Relaxed structures from a DFT study of C on O's site in HfO2 (P21/c); on the O site with 3 Hf at 2.04 to 2.14 Å

They can include metastable forms, forms that only their symmetry keeps from distorting, and reference structures, such as a clean host or a free molecule. Many lattices were held, and may come from another functional. Learned potentials proposed many of the starting structures, and made any amorphous part.

A supercell with the defect (1 C, 48 Hf and 95 O atoms, charge +4), relaxed in r2SCAN:
144
Lattice="-4.2489 10.3633 -5.2169 4.2489 10.3633 5.2169 11.0918 -5.1816 -5.2374" pbc="T T T"
Hf 7.603 5.465 -8.944
C 8.642 2.632 -8.189
O 6.143 6.551 -7.969
O 6.569 3.911 -7.738
O 6.651 9.046 -7.743
O 3.38 6.086 -7.083
O 8.509 6.051 -7.143
O 8.515 11.256 -7.066
Hf 5.101 10.172 -6.758
Hf 5.027 4.983 -6.739
Hf 2.256 7.582 -6.375
Hf 7.237 2.528 -6.264
Hf 7.287 7.553 -6.337
O 8.987 -1.565 -6.025
O 3.879 3.495 -6.002
O 8.993 8.635 -6.037
O 3.92 8.688 -6.021
O 8.944 3.64 -5.882
O -1.217 8.661 -5.87
O 10.86 1.242 -5.393
O 0.646 6.47 -5.355
O 10.831 -3.913 -5.342
O 5.719 1.293 -5.327
O 5.723 6.435 -5.347
O 10.861 6.421 -5.334
O 0.648 11.62 -5.334
O 5.764 11.631 -5.338
O 10.981 11.599 -5.34
O 6.205 3.919 -5.107
O 1.203 9.138 -5.143
O 6.247 9.094 -5.121
O 8.193 1.506 -4.732
O 8.064 6.806 -4.491
O -2.11 11.919 -4.457
O 8.116 12.025 -4.455
O 2.937 6.908 -4.445
O 2.983 12.061 -4.449
Hf 9.737 -2.325 -4.15
Hf -0.162 7.97 -4.225
Hf 4.629 2.781 -4.119
Hf 9.77 2.805 -4.144
Hf 9.691 7.929 -4.145
Hf 4.671 7.995 -4.135
Hf -0.446 13.147 -4.134
Hf 4.669 13.186 -4.13
Hf 9.744 13.172 -4.146
O -2.259 7.012 -3.965
Hf 11.848 10.355 -3.785
Hf 6.883 0.223 -3.74
Hf 12.005 0.219 -3.708
Hf 1.826 5.385 -3.715
Hf 6.853 5.382 -3.676
Hf 11.99 5.397 -3.693
Hf 1.81 10.624 -3.694
Hf 6.877 10.572 -3.711
Hf 6.859 15.765 -3.737
O 8.555 -0.9 -3.385
O 3.475 4.291 -3.395
O 3.47 9.473 -3.394
O 8.607 9.474 -3.404
O 3.443 14.646 -3.351
O 8.559 14.651 -3.435
O 8.511 4.179 -3.337
O -1.864 8.985 -3.202
O 5.304 1.31 -2.729
O 10.441 1.335 -2.75
O 0.206 6.507 -2.739
O 5.296 6.506 -2.724
O 10.413 6.512 -2.733
O 10.611 11.638 -2.663
O 0.175 11.668 -2.718
O 5.32 11.692 -2.725
O 5.301 16.878 -2.737
O 5.803 -1.322 -2.528
O 0.696 3.809 -2.501
O 5.774 3.839 -2.492
O 10.91 3.857 -2.516
O 5.806 9.03 -2.51
O 10.921 9.024 -2.521
O 0.609 9.062 -2.548
O 0.675 14.2 -2.489
O 5.792 14.222 -2.508
O 7.69 0.989 -1.926
O 7.648 6.099 -1.854
O 2.531 0.855 -1.842
O 2.494 6.037 -1.805
O 12.748 6.085 -1.823
O 2.529 11.271 -1.815
O 7.655 11.282 -1.84
O 2.501 16.471 -1.717
Hf 4.242 -0.207 -1.55
Hf -0.91 15.308 -1.551
Hf -0.686 4.888 -1.479
Hf 4.225 4.959 -1.499
Hf 9.329 4.953 -1.529
Hf 4.245 10.153 -1.531
Hf 9.316 10.156 -1.507
Hf 4.222 15.334 -1.535
Hf -0.873 10.195 -1.436
Hf 1.289 17.991 -1.162
Hf 1.374 2.307 -1.084
Hf 6.458 2.388 -1.096
Hf 11.56 2.376 -1.11
Hf 1.351 7.566 -1.093
Hf 6.439 7.551 -1.092
Hf 11.548 7.557 -1.09
Hf 1.342 12.734 -1.094
Hf 6.433 12.747 -1.104
O 3.038 3.443 -0.788
O 13.3 3.456 -0.802
O 3.028 8.67 -0.81
O 8.134 8.675 -0.787
O 8.124 3.529 -0.737
O 2.991 13.897 -0.731
O 4.866 6.444 -0.114
O 9.992 6.445 -0.131
O 4.839 11.662 -0.108
O 0.294 3.89 0.108
O 5.35 3.929 0.129
O 10.486 3.917 0.091
O 0.244 9.086 0.114
O 5.349 9.121 0.097
O 10.467 9.117 0.083
O 0.176 14.221 0.083
O 5.341 14.311 0.109
O 0.274 19.461 0.132
O 2.073 6.897 0.778
O 7.193 6.868 0.794
O 12.317 6.904 0.758
O 2.054 12.128 0.832
O 7.183 12.058 0.778
Hf 3.783 7.988 1.062
Hf 8.896 7.982 1.075
Hf 3.786 13.17 1.081
Hf 6.002 5.394 1.531
Hf 6.006 10.577 1.499
O 2.597 4.264 1.812
O 7.687 9.43 1.85
O 2.609 9.494 1.814
O 2.569 14.827 1.915
O 4.438 6.523 2.489
O 4.447 11.686 2.498
O 4.922 9.03 2.709
Hf 3.34 10.162 3.685
